Relaxed structures: I41/a ZrGeO4(001) on R-3 BaSnF6(01-12)

3 cells of ZrGeO4(001) on 2 of BaSnF6(01-12), with [100] along [01-1-1]; the film is strained by +0.2% and +0.2% in the plane and −0.1% along its normal. The learned potential PET-MAD placed the film on the substrate, for up to three pairs of terminations. DFT then relaxed up to 6 Å on each side of the interface, with the rest of the substrate held and the rest of the film rigid, and the same atoms of each slab alone.

The interface (12 Ba, 72 F, 21 Ge, 84 O, 12 Sn and 21 Zr atoms), relaxed in r2SCAN+rVV10:
222
Lattice="4.8797 0 0 0 14.64 0 0 0 51.2" pbc="T T F"
F 3.314 6.936 6.746
F 3.314 14.256 6.746
F 0.232 1.645 7.739
F 0.232 8.965 7.739
F 0.679 5.899 8.01
F 0.679 13.218 8.01
Sn 4.227 7.311 8.391
Sn 4.227 14.631 8.391
Ba 1.837 3.636 8.69
Ba 1.837 10.956 8.69
F 2.714 1.14 9.058
F 2.714 8.46 9.058
F 3.203 5.864 9.374
F 3.203 13.184 9.374
F 4.195 3.308 9.945
F 4.195 10.628 9.945
F 0.084 0.346 10.218
F 0.084 7.666 10.218
F 0.944 5.145 10.912
F 0.944 12.465 10.912
F 1.539 2.564 11.243
F 1.539 9.884 11.243
Ba 2.449 7.314 11.662
Ba 2.449 14.633 11.662
Sn 4.864 3.664 11.782
Sn 4.864 10.984 11.782
F 3.284 4.735 12.264
F 3.284 12.055 12.264
F 3.926 2.158 12.633
F 3.926 9.478 12.633
F 4.809 6.905 13.116
F 4.809 14.225 13.116
F 0.676 4.075 13.574
F 0.676 11.395 13.574
F 1.56 1.502 14.057
F 1.56 8.822 14.057
F 2.182 6.233 14.416
F 2.182 13.553 14.416
Sn 0.608 0 14.93
Ba 3.048 3.66 14.93
Sn 0.608 7.32 14.93
Ba 3.048 10.98 14.93
F 3.914 1.087 15.443
F 3.914 8.407 15.443
F 4.536 5.818 15.802
F 4.536 13.138 15.802
F 0.54 3.245 16.285
F 0.54 10.565 16.285
F 1.287 0.415 16.743
F 1.287 7.735 16.743
F 2.17 5.162 17.226
F 2.17 12.482 17.226
F 2.793 2.573 17.585
F 2.793 9.893 17.585
Ba 3.659 0 18.099
Sn 1.219 3.66 18.099
Ba 3.659 7.32 18.099
Sn 1.219 10.98 18.099
F 4.524 4.747 18.612
F 4.524 12.067 18.612
F 0.267 2.158 18.971
F 0.267 9.478 18.971
F 1.15 6.905 19.454
F 1.15 14.225 19.454
F 1.898 4.075 19.912
F 1.898 11.395 19.912
F 2.762 1.449 20.455
F 2.74 8.879 20.5
F 3.403 6.301 20.718
F 3.411 13.522 20.825
Ba 4.267 3.644 21.25
Sn 1.801 7.316 21.254
Sn 1.816 14.581 21.292
Ba 4.254 10.995 21.416
F 0.276 8.488 21.746
F 0.228 0.972 21.819
F 0.82 5.787 21.956
F 0.957 13.018 22.14
F 1.706 3.137 22.62
F 2.332 7.632 23.117
F 2.453 0.285 23.156
F 3.393 5.157 23.343
F 3.561 9.858 23.662
F 3.929 2.569 23.799
F 1.169 10.664 24.058
F 3.574 12.369 24.095
Ba 4.686 7.359 24.318
Sn 2.417 3.776 24.36
Ba 4.873 0.186 24.497
F 0.937 5.007 24.468
Sn 2.746 10.872 25.207
F 1.601 2.348 25.437
F 3.632 4.098 25.912
F 1.727 12.542 25.9
F 1.794 7.515 25.994
F 3.803 9.22 26.007
O 1.597 9.999 26.774
O 3.888 11.701 26.773
O 3.847 1.696 26.867
O 4.029 6.706 26.891
O 1.374 0.016 26.958
O 1.507 4.7 26.979
Ge 0.225 10.695 27.641
Ge 0.321 5.722 27.729
Zr 2.748 8.126 27.697
Zr 2.74 3.313 27.781
Zr 2.517 13.181 27.842
Ge 0.177 0.946 27.861
O 4.308 9.39 28.517
O 1.123 2.217 28.639
O 4.259 4.482 28.626
O 1.19 7.009 28.622
O 1.011 11.983 28.593
O 4.18 14.212 28.612
O 3.569 2.144 29.537
O 3.573 7.093 29.526
O 1.856 9.342 29.48
O 3.452 11.957 29.515
O 1.873 4.449 29.589
O 1.76 14.26 29.574
Ge 2.662 0.905 30.419
Zr 0.253 3.368 30.402
Ge 2.696 5.801 30.375
Zr 0.273 8.217 30.361
Ge 2.661 10.63 30.377
Zr 0.177 13.07 30.404
O 3.986 9.821 31.227
O 1.358 11.48 31.241
O 3.956 0.046 31.264
O 1.37 1.742 31.274
O 3.99 4.961 31.26
O 1.395 6.628 31.254
O 3.975 2.509 32.161
O 1.367 4.166 32.16
O 3.975 7.389 32.161
O 1.367 9.046 32.16
O 3.975 12.269 32.161
O 1.367 13.926 32.16
Zr 0.232 0.899 33.027
Ge 2.671 3.338 33.03
Zr 0.232 5.779 33.027
Ge 2.671 8.218 33.03
Zr 0.232 10.659 33.027
Ge 2.671 13.098 33.03
O 1.826 2.044 33.899
O 3.513 4.635 33.898
O 1.826 6.924 33.899
O 3.513 9.515 33.898
O 1.826 11.804 33.899
O 3.513 14.395 33.898
O 4.266 2.044 34.793
O 1.072 4.636 34.794
O 4.266 6.923 34.793
O 1.072 9.516 34.794
O 4.266 11.803 34.793
O 1.072 14.396 34.794
Zr 2.67 0.897 35.666
Ge 0.231 3.338 35.661
Zr 2.67 5.777 35.666
Ge 0.231 8.218 35.661
Zr 2.67 10.657 35.666
Ge 0.231 13.098 35.661
O 1.536 2.51 36.531
O 3.808 4.166 36.532
O 1.536 7.39 36.531
O 3.808 9.046 36.532
O 1.536 12.27 36.531
O 3.808 13.926 36.532
O 1.535 0.069 37.434
O 3.807 1.726 37.433
O 1.535 4.949 37.434
O 3.807 6.606 37.433
O 1.535 9.829 37.434
O 3.807 11.486 37.433
Ge 0.231 0.898 38.303
Zr 2.671 3.339 38.3
Ge 0.231 5.778 38.303
Zr 2.671 8.219 38.3
Ge 0.231 10.658 38.303
Zr 2.671 13.099 38.3
O 1.073 2.196 39.171
O 4.266 4.484 39.173
O 1.073 7.075 39.171
O 4.266 9.364 39.173
O 1.073 11.955 39.171
O 4.266 14.244 39.173
O 3.514 2.209 40.086
O 1.827 4.467 40.087
O 3.514 7.089 40.086
O 1.827 9.347 40.087
O 3.514 11.969 40.086
O 1.827 14.227 40.087
Ge 2.67 0.898 40.935
Zr 0.229 3.338 40.948
Ge 2.67 5.778 40.935
Zr 0.229 8.218 40.948
Ge 2.67 10.658 40.935
Zr 0.229 13.098 40.948
O 3.99 0.055 41.76
O 1.35 1.742 41.759
O 3.99 4.935 41.76
O 1.35 6.622 41.759
O 3.99 9.815 41.76
O 1.35 11.502 41.759
O 3.922 2.451 42.789
O 1.419 4.226 42.79
O 3.922 7.331 42.789
O 1.419 9.106 42.79
O 3.922 12.211 42.789
O 1.419 13.986 42.79
Zr 0.229 0.899 43.497
Zr 0.229 5.779 43.497
Zr 0.229 10.659 43.497
Ge 2.67 3.338 43.723
Ge 2.67 8.218 43.723
Ge 2.67 13.098 43.723
O 1.623 2.1 44.452
O 3.716 4.575 44.454
O 1.623 6.98 44.452
O 3.716 9.455 44.454
O 1.623 11.861 44.452
O 3.716 14.335 44.454

The strained slab of I41/a ZrGeO4(001) alone (21 Ge, 84 O and 21 Zr atoms), relaxed in r2SCAN+rVV10:
126
Lattice="4.8797 0 0 0 14.64 0 0 0 30.72" pbc="T T F"
O 3.87 1.942 6.571
O 1.466 4.735 6.571
O 3.87 6.822 6.571
O 1.466 9.615 6.571
O 3.87 11.702 6.571
O 1.466 14.495 6.571
Ge 0.228 0.899 7.3
Ge 0.228 5.779 7.3
Ge 0.228 10.659 7.3
Zr 2.668 3.339 7.518
Zr 2.668 8.219 7.518
Zr 2.668 13.099 7.518
O 1.115 2.147 8.238
O 4.221 4.531 8.238
O 1.115 7.027 8.238
O 4.221 9.411 8.238
O 1.115 11.907 8.238
O 4.221 14.291 8.238
O 3.51 2.223 9.262
O 1.825 4.455 9.262
O 3.511 7.103 9.262
O 1.825 9.335 9.262
O 3.51 11.983 9.262
O 1.825 14.215 9.262
Ge 2.668 0.899 10.082
Zr 0.228 3.339 10.078
Ge 2.668 5.779 10.082
Zr 0.228 8.219 10.078
Ge 2.668 10.659 10.082
Zr 0.228 13.099 10.078
O 3.977 0.061 10.937
O 1.359 1.736 10.937
O 3.977 4.941 10.937
O 1.359 6.616 10.937
O 3.977 9.821 10.937
O 1.359 11.496 10.937
O 3.971 2.509 11.856
O 1.364 4.167 11.855
O 3.971 7.389 11.856
O 1.364 9.047 11.855
O 3.971 12.269 11.856
O 1.364 13.927 11.855
Zr 0.228 0.899 12.722
Ge 2.667 3.339 12.726
Zr 0.228 5.779 12.722
Ge 2.667 8.219 12.726
Zr 0.228 10.659 12.722
Ge 2.667 13.099 12.726
O 1.822 2.045 13.595
O 3.509 4.636 13.593
O 1.822 6.925 13.595
O 3.509 9.516 13.593
O 1.822 11.805 13.595
O 3.509 14.396 13.593
O 4.263 2.044 14.488
O 1.069 4.637 14.489
O 4.263 6.924 14.488
O 1.069 9.517 14.489
O 4.263 11.804 14.488
O 1.069 14.397 14.489
Zr 2.667 0.898 15.361
Ge 0.228 3.339 15.357
Zr 2.667 5.778 15.361
Ge 0.228 8.219 15.357
Zr 2.667 10.658 15.361
Ge 0.228 13.098 15.357
O 1.532 2.511 16.226
O 3.805 4.166 16.227
O 1.532 7.391 16.226
O 3.805 9.046 16.227
O 1.532 12.271 16.226
O 3.805 13.926 16.227
O 1.531 0.069 17.129
O 3.804 1.727 17.128
O 1.531 4.949 17.129
O 3.804 6.607 17.128
O 1.531 9.829 17.129
O 3.804 11.487 17.128
Ge 0.228 0.899 17.999
Zr 2.668 3.339 17.995
Ge 0.228 5.779 17.999
Zr 2.668 8.219 17.995
Ge 0.228 10.659 17.999
Zr 2.668 13.099 17.995
O 1.07 2.196 18.866
O 4.262 4.485 18.868
O 1.07 7.076 18.866
O 4.262 9.365 18.868
O 1.07 11.956 18.866
O 4.262 14.245 18.868
O 3.511 2.21 19.781
O 1.823 4.468 19.782
O 3.511 7.09 19.781
O 1.823 9.347 19.782
O 3.511 11.97 19.781
O 1.823 14.227 19.782
Ge 2.666 0.899 20.631
Zr 0.225 3.339 20.643
Ge 2.666 5.779 20.631
Zr 0.225 8.219 20.643
Ge 2.666 10.659 20.631
Zr 0.225 13.099 20.643
O 3.986 0.055 21.455
O 1.346 1.742 21.454
O 3.986 4.935 21.455
O 1.346 6.622 21.454
O 3.986 9.815 21.455
O 1.346 11.502 21.454
O 3.918 2.452 22.484
O 1.416 4.226 22.485
O 3.918 7.332 22.484
O 1.416 9.106 22.485
O 3.918 12.212 22.484
O 1.416 13.986 22.485
Zr 0.226 0.9 23.192
Zr 0.226 5.78 23.192
Zr 0.226 10.66 23.192
Ge 2.667 3.339 23.418
Ge 2.667 8.219 23.418
Ge 2.667 13.099 23.418
O 1.62 2.101 24.148
O 3.712 4.576 24.149
O 1.62 6.981 24.148
O 3.712 9.456 24.149
O 1.62 11.861 24.148
O 3.712 14.336 24.149
